Relaxed surfaces of CdMg4Te5 (I-4)

Miller indices refer to the conventional cell with roughly a = 10.2 Å, c = 6.5 Å. A slab's termination, or an adsorbate's site, needn't be the most stable one. Unless it was free, the lattice is the bulk crystal's, which may come from another functional.

A (130) slab (8 Cd, 32 Mg and 40 Te atoms), relaxed in r2SCAN+rVV10 with the first 30 atoms held:
80
Lattice="12.9078 0 0 3.227 16.1373 0 0 0 27.2899" pbc="T T F"
Te 1.591 2.9 11.414
Te 8.045 2.9 11.414
Mg 6.449 5.165 11.715
Mg 12.903 5.165 11.715
Te 1.636 7.396 12.028
Te 8.09 7.396 12.028
Cd 6.454 9.682 12.355
Cd 12.908 9.682 12.355
Te 8.09 11.969 12.682
Te 14.543 11.969 12.682
Mg 6.449 14.2 12.994
Mg 12.903 14.2 12.994
Te 4.818 0.327 13.295
Te 11.272 0.327 13.295
Mg 3.232 2.588 13.645
Mg 9.686 2.588 13.645
Te 4.84 4.841 13.969
Te 11.294 4.841 13.969
Mg 3.232 7.094 14.292
Mg 9.686 7.094 14.292
Te 4.818 9.355 14.642
Te 11.272 9.355 14.642
Mg 3.222 11.62 14.943
Mg 9.676 11.62 14.943
Te 4.863 13.851 15.255
Te 11.316 13.851 15.255
Cd 0 0 15.582
Cd 6.454 0 15.582
Te 1.636 2.287 15.909
Te 8.09 2.287 15.909
Te 8.836 8.041 7.23
Te 14.335 8.148 7.371
Mg 11.644 7.798 7.748
Te 8.28 12.578 7.993
Te 14.826 12.715 8.057
Mg 7.27 10.069 8.306
Mg 13.512 10.441 8.52
Te 5.024 0.919 8.616
Te 11.534 0.936 8.583
Mg 6.933 14.708 9.007
Mg 13.401 14.77 9.075
Te 5.026 5.549 9.338
Te 11.446 5.449 9.376
Cd 10.107 3.019 9.585
Cd 3.766 3.149 9.649
Mg 3.128 7.568 9.617
Mg 9.517 7.419 9.783
Te 4.936 9.855 9.923
Te 11.252 9.882 10.077
Mg 9.666 12.216 10.338
Mg 3.35 12.168 10.371
Te 4.84 14.503 10.769
Te 11.268 14.488 10.775
Mg 6.415 0.64 10.981
Mg 12.903 0.65 10.995
Mg 6.399 4.5 16.294
Mg 12.901 4.534 16.296
Te 1.59 6.808 16.504
Te 8.027 6.783 16.471
Mg 6.553 9.115 16.926
Mg 12.9 9.07 16.956
Te 14.545 11.296 17.163
Te 8.14 11.43 17.294
Mg 3.761 1.939 17.658
Mg 10.106 2.322 17.749
Mg 6.342 13.686 17.678
Mg 11.902 14.727 17.773
Te 14.421 15.971 17.867
Te 8.299 15.716 18.023
Cd 3.776 6.5 18.196
Cd 10.17 6.697 18.231
Te 5.052 4.102 18.665
Te 11.552 4.344 18.718
Mg 3.833 10.808 18.783
Mg 10.463 11.277 18.882
Mg 14.67 13.417 19.072
Te 5.214 8.567 19.294
Te 11.524 8.807 19.331
Te 4.473 13.242 19.766
Te 11.957 13.286 20.034
